Relaxed point defects in MgGaAlO4 (P4122)

Each is one defect in a periodic cell, named by the atoms that it adds and removes. Nearby atoms may have rearranged, and its site needn't be the most stable one. Unless it was free, the lattice is the bulk crystal's, which may come from another functional.

One interstitial O atom (Al16Ga16Mg16O65, charge -2), loosely relaxed in r2SCAN:
113
Lattice="5.7693 5.7693 -8.1072 5.7693 -5.7693 -8.1072 -5.7693 5.7693 -8.1072" pbc="T T T"
Mg 4.344 5.78 -22.252
O 4.222 5.634 -20.25
Mg 5.758 4.324 -20.242
O 7.299 2.952 -20.14
Ga 4.331 7.123 -19.07
O 2.73 4.213 -18.406
O 5.884 1.508 -18.244
Al 7.194 2.877 -18.227
O 5.891 4.169 -18.22
O 2.601 7.345 -18.225
O 2.801 1.512 -18.122
O 8.577 1.529 -18.089
O 4.462 6.242 -17.352
Ga 4.249 4.377 -17.209
Al 2.911 6.939 -16.353
O 1.544 2.799 -16.337
O 7.308 2.79 -16.311
O 1.277 5.923 -16.305
O 1.475 8.603 -16.347
O 1.53 0.111 -16.191
O 4.24 0.076 -16.225
O 7.313 0.115 -16.171
O 10.026 0.126 -16.197
Al 2.896 1.43 -16.203
Mg 5.766 1.425 -16.198
Al 8.667 1.444 -16.18
Mg 0.028 1.458 -16.18
O 4.263 2.725 -16.084
O 3.405 5.187 -15.748
Ga 7.226 4.304 -15.184
Ga 1.655 4.393 -15.244
Ga 1.458 10.06 -15.204
O 2.973 1.468 -14.286
O 8.75 1.533 -14.289
O 2.936 7.278 -14.326
Mg 4.332 -0.031 -14.191
Al 4.319 2.856 -14.164
O -0.045 4.238 -14.205
O 5.65 4.23 -14.193
Mg -1.392 5.748 -14.188
O -0.13 7.31 -14.151
Al -1.442 8.651 -14.163
O -0.118 10.007 -14.187
O 8.733 -1.534 -14.055
O -0.091 1.527 -14.142
O 5.665 1.504 -14.15
Al -1.384 2.893 -14.143
Mg 4.253 5.712 -14.105
O 2.924 4.056 -13.838
Ga 1.457 7.218 -13.179
Ga 1.474 1.49 -13.124
Ga 7.242 1.472 -13.148
O -1.541 8.723 -12.274
Al 2.874 -1.454 -12.165
Mg 5.748 -1.485 -12.19
Al 8.638 -1.438 -12.151
O 1.538 -0.133 -12.182
O 4.233 -0.149 -12.152
O 7.254 -0.141 -12.215
O -1.519 2.944 -12.24
O 4.301 2.943 -12.228
Mg 5.776 4.328 -12.158
O 7.262 -2.838 -12.07
O 7.276 3.002 -12.058
Al -2.865 4.309 -12.148
Mg 0.029 4.306 -12.149
Al 2.905 4.312 -12.088
O -1.512 5.644 -12.138
O 4.25 5.65 -12.095
O 1.547 5.674 -12.134
O 1.581 2.997 -11.997
Ga 4.288 1.429 -11.156
Ga -1.458 7.217 -11.138
O 0.325 1.644 -10.332
O -2.979 4.263 -10.258
O 5.829 -1.568 -10.157
O 2.804 -1.539 -10.249
Mg 7.097 0.01 -10.182
O 5.808 1.566 -10.161
O 2.826 4.268 -10.208
O 5.876 -4.246 -10.134
Al 7.196 -2.888 -10.13
Mg 1.408 -0.002 -10.137
Al 1.503 2.92 -10.129
Al 7.156 2.901 -10.123
O 0.133 4.27 -10.082
O 5.871 4.274 -10.112
Mg -4.326 5.777 -10.131
Mg 1.436 5.782 -10.112
O 2.843 1.524 -9.977
Ga 4.31 -1.457 -9.094
Ga -1.472 4.281 -9.129
Ga 4.332 4.324 -9.08
Mg 0.009 1.48 -8.22
O 1.544 2.808 -8.219
O 1.507 0.109 -8.085
O 4.205 0.112 -8.104
Al 2.875 1.419 -8.095
Mg 5.723 1.499 -8.118
O 4.254 -2.969 -7.959
O -1.554 2.766 -8.014
O 4.221 2.821 -7.955
Ga 1.462 4.305 -7.08
O 2.958 1.515 -6.2
O -0.153 1.463 -6.131
Al -1.484 2.833 -6.134
O -0.129 4.188 -6.12
O -2.805 4.216 -5.96
O 2.985 -1.527 -5.95
Ga 1.427 1.432 -5.102
O -1.542 2.93 -4.2
O 1.53 -0.115 -4.076
Ga -1.465 1.468 -3.018

One interstitial O atom (Al16Ga16Mg16O65, charge -1, atomic moments summing to 0.9 μB), loosely relaxed in r2SCAN:
113
Lattice="5.7693 5.7693 -8.1072 5.7693 -5.7693 -8.1072 -5.7693 5.7693 -8.1072" pbc="T T T"
Mg 5.748 4.279 -20.272
O 4.188 5.598 -20.3
O 7.303 2.922 -20.138
Ga 4.271 7.156 -19.241
O 2.782 4.248 -18.352
O 5.883 4.055 -18.265
O 5.873 1.449 -18.243
Al 7.2 2.824 -18.241
Al 1.434 2.89 -18.203
O 2.789 1.525 -18.087
O 8.565 1.499 -18.09
O 2.713 7.302 -18.091
O 5.086 6.31 -17.742
Ga 4.34 4.41 -17.248
O 1.516 2.807 -16.304
O 7.289 2.759 -16.317
O 1.492 8.564 -16.295
O 1.518 0.109 -16.163
O 4.221 0.095 -16.208
O 7.286 0.077 -16.184
O 10.004 0.105 -16.204
Mg 0.001 1.439 -16.164
Al 2.873 1.448 -16.169
Mg 5.744 1.426 -16.205
Al 8.638 1.411 -16.187
O 1.442 5.879 -16.167
Al 2.829 7.172 -16.17
O 4.236 2.809 -16.081
O 4.022 5.763 -15.968
Ga 1.474 4.311 -15.158
Ga 7.218 4.271 -15.188
Ga 1.452 10.077 -15.163
O 2.939 1.532 -14.264
O 8.714 1.508 -14.295
O 2.935 7.312 -14.26
Mg 4.305 0.002 -14.164
Mg 10.08 -0.025 -14.174
O 5.642 1.523 -14.157
Al -1.451 2.867 -14.152
Al 4.315 2.893 -14.178
O -0.128 4.228 -14.186
O 5.665 4.238 -14.166
O -0.152 7.28 -14.157
O -0.145 9.973 -14.208
O -0.136 1.518 -14.129
Mg 4.316 5.776 -14.074
O 2.981 4.26 -14.028
Ga 7.211 1.454 -13.154
Ga 1.424 7.217 -13.163
Ga 1.389 1.465 -13.029
O 4.24 -2.808 -12.258
O -1.592 2.963 -12.268
O 4.27 2.977 -12.259
O -1.567 8.699 -12.285
Al 8.626 -1.449 -12.153
O 1.542 -0.222 -12.231
O 7.268 -0.123 -12.164
Al 2.876 -1.464 -12.144
Mg 5.758 -1.448 -12.147
O 4.236 -0.131 -12.13
O 1.638 3.109 -12.123
Al -2.896 4.316 -12.135
Mg -0.008 4.306 -12.146
Mg 5.777 4.317 -12.13
Al 2.913 4.377 -12.15
O -1.544 5.641 -12.125
O 1.528 5.673 -12.149
O 4.259 5.665 -12.084
O 7.277 -2.813 -12.013
O 7.273 2.96 -12.013
Ga 4.295 1.452 -11.151
Ga -1.474 7.214 -11.117
O 0.383 1.652 -10.966
O 2.785 -1.557 -10.242
Mg 1.306 -0.032 -10.161
Al 1.49 2.893 -10.204
O -2.984 4.236 -10.225
O 2.815 4.248 -10.23
O 5.878 -4.24 -10.109
O 5.858 -1.545 -10.098
Mg 7.169 -0.006 -10.11
O 5.84 1.529 -10.126
Al 7.182 2.871 -10.102
O 0.105 4.198 -10.097
O 5.877 4.236 -10.081
Mg 1.422 5.738 -10.112
Mg -4.334 5.766 -10.092
O 2.794 1.5 -10.015
Ga 4.281 -1.479 -9.102
Ga -1.474 4.28 -9.096
Ga 4.31 4.299 -9.087
O 1.451 2.725 -8.282
O 1.509 0.069 -8.085
O 4.208 0.092 -8.108
Al 2.847 1.386 -8.122
Mg 5.723 1.429 -8.092
O 4.226 -2.986 -7.958
Mg -0.051 1.348 -7.991
O -1.543 2.756 -7.967
O 4.19 2.779 -7.978
Ga 1.425 4.253 -7.117
O 2.928 1.501 -6.207
Mg 4.31 -0.023 -6.066
Al -1.461 2.874 -6.062
Al 4.295 2.858 -6.076
O -0.131 4.215 -6.094
O -0.128 1.519 -6.004
O -2.793 4.22 -5.952
O 2.921 4.196 -5.97
O 2.947 -1.538 -5.943
Ga 1.46 1.444 -5.029
O 1.525 -0.122 -4.031
Ga -1.46 1.477 -2.992

One interstitial Mg atom (Al16Ga16Mg17O64, charge +2), loosely relaxed in r2SCAN:
113
Lattice="5.7693 5.7693 -8.1072 5.7693 -5.7693 -8.1072 -5.7693 5.7693 -8.1072" pbc="T T T"
Mg 5.713 4.318 -20.305
O 4.198 5.658 -20.269
O 7.219 2.938 -20.204
Ga 4.292 7.219 -19.252
O 2.746 4.237 -18.364
O 5.855 1.497 -18.255
Al 7.095 2.849 -18.294
O 5.795 4.212 -18.262
Al 1.456 8.638 -18.217
O 2.796 1.548 -18.079
O 8.564 1.561 -18.128
O 2.803 7.262 -18.087
Ga 4.27 4.29 -17.228
O 7.307 2.809 -16.366
O 1.485 2.902 -16.273
O 1.543 8.53 -16.315
O 1.537 0.13 -16.172
O 4.243 0.107 -16.217
O 7.296 0.106 -16.202
O 9.999 0.129 -16.245
Mg -0.001 1.393 -16.209
Al 2.907 1.421 -16.186
Mg 5.769 1.421 -16.21
Al 8.631 1.421 -16.234
Mg 0.002 4.375 -16.21
O 4.219 5.839 -16.191
Al 2.908 7.188 -16.192
Mg 0 7.253 -16.209
O 4.23 2.808 -16.053
O 1.491 5.76 -16.136
Ga 1.445 10.066 -15.213
Ga 1.81 4.284 -14.948
O 8.74 1.547 -14.34
O 2.974 1.561 -14.292
O 2.981 7.246 -14.303
Mg 4.327 -0.013 -14.183
Mg 10.081 -0.01 -14.202
O -0.131 1.546 -14.19
O 5.68 1.496 -14.165
O -0.006 4.249 -14.239
O 5.744 4.213 -14.158
O -0.125 7.271 -14.191
O -0.145 9.992 -14.246
Al -1.451 2.855 -14.144
Al 4.442 2.85 -14.125
Mg -1.452 5.787 -14.125
Mg 4.443 5.778 -14.123
O 3.195 4.241 -13.909
Ga 1.448 1.463 -13.179
Ga 7.249 1.455 -13.17
Ga 1.455 7.197 -13.189
Al 2.798 -1.449 -12.254
O -1.497 2.967 -12.275
O -1.571 8.716 -12.298
Mg 5.736 -1.443 -12.179
Al 8.626 -1.443 -12.183
O 1.459 -0.124 -12.242
O 7.272 -0.127 -12.189
O 4.317 2.937 -12.215
O 1.577 5.624 -12.189
O 4.19 -0.144 -12.123
Al -2.859 4.326 -12.127
Mg 0.031 4.326 -12.132
Al 2.97 4.32 -12.057
Mg 5.824 4.317 -12.113
O -1.505 5.642 -12.122
O 4.309 5.645 -12.07
O 7.265 -2.803 -12.039
O 7.338 2.946 -12.014
O 1.563 2.966 -12.036
Ga 4.312 1.428 -11.121
Ga -1.482 7.225 -11.142
O 2.571 -1.527 -10.403
Al 7.216 -2.913 -10.17
Mg 1.325 0.01 -10.188
Mg 7.222 0.019 -10.188
O -2.949 4.225 -10.23
O 2.812 4.223 -10.217
O 5.898 -4.224 -10.122
O 5.774 -1.525 -10.072
O 0.085 1.534 -10.148
O 5.893 1.501 -10.12
Al 1.428 2.872 -10.121
O 0.127 4.231 -10.103
O 5.913 4.223 -10.065
Mg -4.314 5.759 -10.108
Mg 1.44 5.758 -10.129
O 2.786 1.477 -10.007
Ga 3.955 -1.491 -9.363
Ga -1.441 4.294 -9.098
Ga 4.323 4.297 -9.098
O 4.277 -0.011 -8.178
O 1.516 2.774 -8.229
O 1.548 0.071 -8.12
Mg -0.001 1.411 -8.102
Al 2.861 1.418 -8.12
O 4.282 -2.87 -8.039
O -1.518 2.774 -7.975
O 4.226 2.76 -7.997
Ga 1.5 -1.479 -7.085
Ga 1.44 4.293 -7.105
O 2.965 1.492 -6.224
O -0.087 1.533 -6.057
Al -1.43 2.871 -6.083
Al 4.312 2.867 -6.094
O -0.128 4.23 -6.1
O -2.813 4.223 -5.987
O 2.948 4.224 -5.973
O 3.022 -1.533 -5.947
Ga 1.476 1.448 -5.059
O -1.564 2.965 -4.169
O 1.57 -0.113 -4.042
Ga -1.449 1.462 -3.027

One interstitial Mg atom (Al16Ga16Mg17O64, charge +1, atomic moments summing to 0.7 μB), loosely relaxed in r2SCAN:
113
Lattice="5.7693 5.7693 -8.1072 5.7693 -5.7693 -8.1072 -5.7693 5.7693 -8.1072" pbc="T T T"
Mg 5.713 4.317 -20.308
O 4.198 5.655 -20.272
O 7.215 2.934 -20.211
Ga 4.293 7.216 -19.253
O 2.751 4.236 -18.37
O 5.857 1.493 -18.254
Al 7.093 2.848 -18.297
O 5.793 4.212 -18.266
Al 1.457 8.637 -18.217
O 2.797 1.544 -18.08
O 8.554 1.557 -18.127
O 2.803 7.264 -18.086
Ga 4.269 4.289 -17.224
O 7.302 2.804 -16.369
O 1.484 2.887 -16.285
O 1.543 8.532 -16.315
O 1.538 0.13 -16.174
O 4.241 0.108 -16.217
O 7.295 0.107 -16.202
O 9.999 0.13 -16.244
Mg -0.001 1.395 -16.209
Al 2.903 1.428 -16.185
Mg 5.769 1.421 -16.209
Al 8.634 1.427 -16.234
O 4.226 5.845 -16.189
Al 2.903 7.181 -16.191
Mg -0.001 7.253 -16.209
O 4.236 2.804 -16.051
O 1.489 5.774 -16.148
Ga 1.442 10.068 -15.213
Ga 1.819 4.281 -14.934
O 8.74 1.544 -14.339
O 2.982 1.557 -14.292
O 2.985 7.247 -14.304
Mg 4.327 -0.012 -14.184
Mg 10.08 -0.009 -14.203
O -0.136 1.542 -14.189
O 5.68 1.493 -14.165
O -0.035 4.249 -14.236
O 5.745 4.212 -14.153
O -0.131 7.273 -14.192
O -0.15 9.994 -14.246
Al 4.445 2.849 -14.122
Al -1.451 2.858 -14.147
Mg -1.457 5.786 -14.127
Mg 4.445 5.78 -14.121
O 3.22 4.241 -13.894
Ga 1.448 1.471 -13.184
Ga 7.249 1.455 -13.169
Ga 1.454 7.189 -13.194
Al 2.794 -1.448 -12.258
O -1.499 2.966 -12.274
O -1.57 8.717 -12.3
Mg 5.736 -1.445 -12.174
Al 8.627 -1.445 -12.183
O 1.455 -0.122 -12.248
O 7.274 -0.13 -12.188
O 4.322 2.935 -12.208
O 1.578 5.621 -12.182
O 4.19 -0.147 -12.13
Al -2.859 4.325 -12.129
Mg 0.032 4.324 -12.139
Al 2.973 4.321 -12.054
Mg 5.824 4.317 -12.111
O -1.505 5.639 -12.124
O 4.312 5.647 -12.064
O 7.267 -2.803 -12.038
O 7.338 2.947 -12.01
O 1.565 2.969 -12.03
Ga 4.313 1.421 -11.117
Ga -1.481 7.224 -11.143
O 2.549 -1.527 -10.418
Al 7.219 -2.912 -10.165
Mg 1.323 0.011 -10.19
Mg 7.224 0.017 -10.185
O -2.95 4.225 -10.231
O 2.811 4.224 -10.214
O 5.903 -4.228 -10.122
O 5.803 -1.522 -10.078
O 0.087 1.536 -10.146
O 5.898 1.504 -10.119
Al 1.43 2.871 -10.12
O 0.129 4.23 -10.105
O 5.918 4.224 -10.065
Mg -4.312 5.761 -10.108
Mg 1.441 5.757 -10.128
O 2.782 1.479 -10.007
Ga 3.95 -1.489 -9.377
Ga -1.441 4.294 -9.099
Ga 4.326 4.299 -9.098
O 4.278 0.005 -8.164
O 1.517 2.775 -8.229
Mg 5.767 -1.393 -8.104
O 1.542 0.076 -8.123
Mg -0.001 1.414 -8.102
Al 2.864 1.412 -8.121
O 4.283 -2.884 -8.026
O -1.519 2.774 -7.976
O 4.225 2.763 -7.995
Ga 1.5 -1.479 -7.089
Ga 1.44 4.294 -7.104
O 2.964 1.495 -6.225
O -0.088 1.536 -6.059
Al -1.432 2.871 -6.084
Al 4.311 2.868 -6.094
O -0.131 4.23 -6.099
O -2.812 4.224 -5.991
O 2.949 4.225 -5.973
O 3.017 -1.534 -5.942
Ga 1.474 1.447 -5.057
O -1.567 2.97 -4.175
O 1.57 -0.115 -4.039
Ga -1.45 1.472 -3.021

One interstitial Ga atom (Al16Ga17Mg16O64, charge +3), loosely relaxed in r2SCAN:
113
Lattice="5.7693 5.7693 -8.1072 5.7693 -5.7693 -8.1072 -5.7693 5.7693 -8.1072" pbc="T T T"
Mg 5.712 4.332 -20.317
O 4.194 5.674 -20.279
O 7.215 2.947 -20.219
Ga 4.298 7.232 -19.262
O 2.735 4.252 -18.37
O 5.855 1.514 -18.258
Al 7.086 2.863 -18.313
O 5.79 4.229 -18.27
Al 1.459 8.66 -18.227
O 2.804 1.558 -18.076
O 8.571 1.586 -18.127
O 2.811 7.284 -18.091
Ga 4.269 4.308 -17.241
O 7.327 2.831 -16.375
O 9.991 0.15 -16.254
O 1.446 2.951 -16.292
O 1.553 8.547 -16.323
O 1.544 0.149 -16.181
O 4.256 0.115 -16.22
O 7.278 0.114 -16.215
Al 2.934 1.4 -16.193
Mg 5.768 1.444 -16.218
Al 8.599 1.397 -16.241
O 1.456 5.738 -16.152
O 4.201 5.855 -16.198
Al 2.935 7.242 -16.205
O 4.21 2.83 -16.058
Ga 1.446 10.085 -15.218
Ga 1.876 4.272 -14.965
O 8.732 1.558 -14.359
O 2.966 1.586 -14.308
O 0.011 4.275 -14.297
O 2.977 7.262 -14.322
O -0.148 10.008 -14.26
Mg 4.331 0.004 -14.185
Mg 10.08 0.002 -14.211
O 5.681 1.513 -14.177
O -0.138 1.572 -14.204
O 5.746 4.229 -14.163
O -0.132 7.284 -14.208
Al -1.476 2.85 -14.136
Al 4.451 2.863 -14.121
Mg -1.474 5.824 -14.11
Mg 4.447 5.802 -14.122
O 3.219 4.261 -13.898
Ga 1.444 1.48 -13.189
Ga 7.242 1.471 -13.176
Ga 1.453 7.209 -13.205
O 4.207 -2.785 -12.278
Al 2.794 -1.433 -12.272
O 1.455 -0.107 -12.259
O -1.49 2.984 -12.286
O -1.576 8.73 -12.306
Mg 5.733 -1.425 -12.193
Al 8.624 -1.426 -12.197
O 7.267 -0.114 -12.199
O 4.321 2.948 -12.215
O 1.575 5.639 -12.2
O 4.191 -0.13 -12.128
Al -2.857 4.343 -12.13
Mg 0.034 4.344 -12.133
Al 2.973 4.337 -12.055
Mg 5.824 4.332 -12.117
O -1.5 5.655 -12.129
O 4.312 5.662 -12.068
O 7.257 -2.785 -12.043
O 1.561 2.983 -12.049
O 7.343 2.961 -12.022
Ga -1.475 7.239 -11.152
Ga 4.314 1.439 -11.123
O 2.55 -1.508 -10.429
Al 7.242 -2.92 -10.194
Mg 1.32 0.032 -10.205
Mg 7.241 0.055 -10.218
O 0.084 1.549 -10.153
O -2.945 4.243 -10.237
O 2.806 4.24 -10.222
O 5.904 -4.197 -10.123
O 5.898 1.515 -10.119
Al 1.423 2.889 -10.132
O 0.128 4.247 -10.119
O 5.915 4.239 -10.067
Mg -4.314 5.771 -10.116
Mg 1.436 5.774 -10.143
O 5.759 -1.495 -10.028
O 2.791 1.492 -10.005
Ga 3.889 -1.496 -9.356
Ga -1.432 4.309 -9.111
Ga 4.32 4.316 -9.111
O 4.312 -0.03 -8.174
O 1.503 2.796 -8.238
Mg 5.768 -4.379 -8.111
Ga 5.769 -1.351 -8.11
O 1.568 0.085 -8.13
Mg -0.001 1.421 -8.11
Al 2.832 1.474 -8.121
Mg 5.768 1.538 -8.11
O 4.324 -2.818 -8.034
O -1.506 2.797 -7.982
O 4.214 2.779 -8.005
Ga 1.498 -1.461 -7.085
Ga 1.429 4.309 -7.109
O 2.956 1.515 -6.236
O -0.086 1.55 -6.067
Al -1.426 2.889 -6.088
Al 4.308 2.89 -6.101
O -0.13 4.247 -6.1
O 3.033 -1.517 -5.956
O -2.81 4.24 -5.999
O 2.942 4.242 -5.983
Ga 1.468 1.461 -5.064
O 1.573 -0.096 -4.048
Ga -1.447 1.48 -3.032

One interstitial Ga atom (Al16Ga17Mg16O64, charge +1), loosely relaxed in r2SCAN:
113
Lattice="5.7693 5.7693 -8.1072 5.7693 -5.7693 -8.1072 -5.7693 5.7693 -8.1072" pbc="T T T"
Mg 4.324 5.76 -22.289
Mg 5.933 4.241 -20.454
O 4.236 2.987 -20.397
O 7.4 2.903 -20.19
O 4.271 5.611 -20.071
O 2.647 4.209 -18.529
O 6.139 4.182 -18.545
O 5.887 1.525 -18.251
Al 7.273 2.839 -18.297
Ga 4.408 4.721 -18.295
O 2.794 1.525 -18.103
O 8.579 1.502 -18.095
O 2.801 7.291 -18.077
O 1.523 2.796 -16.317
O 7.289 2.804 -16.342
O 1.5 8.58 -16.326
O 1.522 0.112 -16.192
O 4.227 0.11 -16.209
O 7.291 0.119 -16.177
O 10.002 0.109 -16.21
Mg -0.003 1.429 -16.191
Al 2.864 1.416 -16.183
Mg 5.76 1.42 -16.19
Al 8.654 1.421 -16.196
O 1.522 5.891 -16.172
Ga 4.713 4.408 -16.13
Al 2.836 7.275 -16.122
O 4.205 2.651 -15.89
O 4.178 6.139 -15.873
Ga 1.473 4.306 -15.194
O 5.609 4.273 -14.352
O 8.741 1.521 -14.281
O -0.127 10.006 -14.261
Mg 4.332 -0.009 -14.172
O 2.914 1.469 -14.237
Al -1.419 2.88 -14.175
O -0.101 4.231 -14.187
Mg -1.427 5.768 -14.172
O -0.134 7.296 -14.158
O 2.901 7.4 -14.232
O 2.977 -1.497 -14.051
O -0.14 1.509 -14.126
O 5.65 1.526 -14.106
Al 4.249 2.754 -14.053
O 2.983 4.236 -14.021
Mg 4.243 5.932 -13.967
Ga 7.228 1.46 -13.157
Ga 1.425 7.194 -13.155
Ga 1.429 1.453 -13.132
O 4.271 -2.79 -12.263
Al 8.522 -1.516 -12.26
O -1.531 2.994 -12.274
O 1.571 -0.122 -12.201
O 7.292 -0.118 -12.209
O 4.241 2.97 -12.23
O 1.525 5.634 -12.154
O 7.237 -2.851 -12.078
Al 2.925 -1.441 -12.149
Mg 5.759 -1.436 -12.142
O 4.258 -0.11 -12.125
Mg -0.004 4.345 -12.143
Al 2.866 4.325 -12.102
Mg 5.759 4.325 -12.131
Al -2.891 4.353 -12.14
O 4.235 5.642 -12.053
O -1.54 5.669 -12.127
O 1.512 2.961 -12.004
O 7.289 2.974 -12.035
Ga 4.31 1.436 -11.11
Ga -1.474 1.583 -11.097
Ga -1.467 7.244 -11.121
O 2.874 -1.554 -10.254
O -2.979 4.237 -10.252
Mg 1.504 -0.017 -10.164
O 2.783 4.231 -10.22
O 5.878 -4.245 -10.124
Al 7.184 -2.904 -10.131
O 5.877 -1.542 -10.104
Mg 7.186 -0.008 -10.124
O 0.1 1.5 -10.117
O 5.885 1.525 -10.137
Al 1.425 2.88 -10.106
Al 7.188 2.888 -10.119
O 0.095 4.222 -10.1
O 5.873 4.235 -10.102
Mg 1.422 5.756 -10.108
O 2.795 1.524 -9.995
Ga 4.334 -1.475 -9.099
Ga -1.479 4.337 -9.106
Ga 4.303 4.307 -9.102
O 1.521 2.796 -8.21
O 1.5 0.105 -8.093
O 4.221 0.1 -8.106
Al 2.879 1.428 -8.099
Mg 5.754 1.426 -8.098
O 4.235 -2.978 -7.955
Mg -0.019 1.503 -8.043
O 4.229 2.786 -7.987
O -1.554 2.874 -7.954
Ga 1.577 -1.468 -7.108
Ga -4.28 4.317 -7.094
Ga 1.436 4.312 -7.096
O 2.958 1.516 -6.202
Al -1.442 2.927 -6.059
Al 4.324 2.867 -6.102
O -0.109 4.259 -6.082
O -0.121 1.573 -6.007
O 2.969 4.242 -5.976
O 2.99 -1.529 -5.934
Ga 1.452 1.432 -5.073
O 1.507 -0.139 -4.081
Ga -1.455 1.49 -3.006
Mg 1.426 -0.001 -2.017

One interstitial Ga atom (Al16Ga17Mg16O64, charge +2, atomic moments summing to 0.9 μB), loosely relaxed in r2SCAN:
113
Lattice="5.7693 5.7693 -8.1072 5.7693 -5.7693 -8.1072 -5.7693 5.7693 -8.1072" pbc="T T T"
O 4.216 2.97 -20.381
Mg 5.771 4.298 -20.332
O 4.208 5.614 -20.277
O 7.264 2.964 -20.111
O 2.663 4.238 -18.465
O 5.879 1.557 -18.201
Al 7.226 2.852 -18.243
Ga 4.105 5.28 -18.157
O 2.782 1.527 -18.1
O 8.559 1.543 -18.062
O 5.823 4.272 -18.111
O 2.747 7.308 -18.093
O 1.526 2.789 -16.327
O 7.159 2.913 -16.291
Ga 5.298 4.106 -16.278
O 1.495 8.581 -16.322
O 1.504 0.105 -16.192
O 4.204 0.067 -16.201
O 7.308 0.12 -16.169
O 10.011 0.109 -16.215
Mg 5.748 1.311 -16.158
Mg -0.005 1.435 -16.198
Al 2.854 1.4 -16.203
Al 8.675 1.397 -16.179
O 4.315 5.775 -16.216
O 1.55 5.874 -16.206
Mg -0.007 7.196 -16.203
Al 2.816 7.25 -16.184
O 4.243 2.674 -15.973
Ga 1.502 4.296 -15.206
Ga 1.444 10.084 -15.192
O 5.702 4.253 -14.362
O 2.917 1.472 -14.265
O 8.726 1.55 -14.295
O 2.954 7.278 -14.309
Mg 4.295 -0.043 -14.163
Mg 10.086 -0.012 -14.196
Al -1.375 2.882 -14.165
O -0.061 4.237 -14.187
O -0.097 7.312 -14.162
Al -1.434 8.644 -14.185
O -0.131 10.006 -14.211
O -0.124 1.515 -14.144
O 5.629 1.497 -14.113
Al 4.249 2.758 -14.088
Mg -1.366 5.79 -14.142
Mg 4.299 5.798 -14.117
O 3.007 4.219 -14.046
Ga 7.222 1.456 -13.153
Ga 1.456 7.23 -13.158
Ga 1.428 1.455 -13.126
Al 8.543 -1.498 -12.252
O -1.49 3.017 -12.267
O 4.259 2.973 -12.26
Mg 5.721 -1.461 -12.157
O 7.247 -0.134 -12.208
O 7.237 -2.836 -12.06
Al 2.861 -1.445 -12.147
O 1.49 -0.134 -12.145
O 4.202 -0.128 -12.12
Al 2.891 4.343 -12.134
Mg 5.776 4.326 -12.135
Al -2.855 4.365 -12.098
Mg 0.034 4.364 -12.135
O 4.255 5.649 -12.126
O -1.504 5.68 -12.095
O 1.556 5.676 -12.149
O 1.548 2.979 -12.015
O 7.302 2.979 -12.041
Ga 4.299 1.448 -11.134
Ga -1.41 1.593 -11.142
Ga 4.3 7.226 -11.123
Ga -1.47 7.256 -11.1
O 2.761 -1.538 -10.232
Mg 7.084 0.002 -10.158
O -2.977 4.235 -10.236
O 2.811 4.26 -10.236
O 5.862 -4.252 -10.131
Al 7.17 -2.903 -10.124
O 5.83 -1.553 -10.115
Mg 1.489 0.043 -10.141
O 5.853 1.544 -10.139
O 0.187 1.588 -10.119
Al 1.47 2.92 -10.105
Al 7.17 2.898 -10.123
O 5.875 4.244 -10.109
O 0.119 4.256 -10.079
Mg 1.434 5.778 -10.11
O 2.823 1.541 -9.983
Ga 4.287 -1.469 -9.108
Ga -1.471 4.288 -9.106
Ga 4.316 4.3 -9.098
O 1.551 2.806 -8.205
O 1.514 0.092 -8.073
O 4.224 0.094 -8.094
Mg 0.024 1.494 -8.08
Al 2.908 1.451 -8.09
O 4.197 -2.963 -7.955
O -1.551 2.76 -7.981
O 4.252 2.792 -7.969
Ga 1.436 4.302 -7.082
Ga 1.724 -1.396 -6.989
O 2.972 1.502 -6.195
O -0.131 1.512 -6.061
Al -1.454 2.873 -6.068
O -0.141 4.217 -6.099
O 2.951 4.222 -5.982
O 3.095 -1.509 -5.869
O -2.832 4.212 -5.935
Ga 1.451 1.443 -5.076
O -1.569 2.947 -4.164
O 1.527 -0.134 -4.089
Mg 1.423 0.001 -2.017
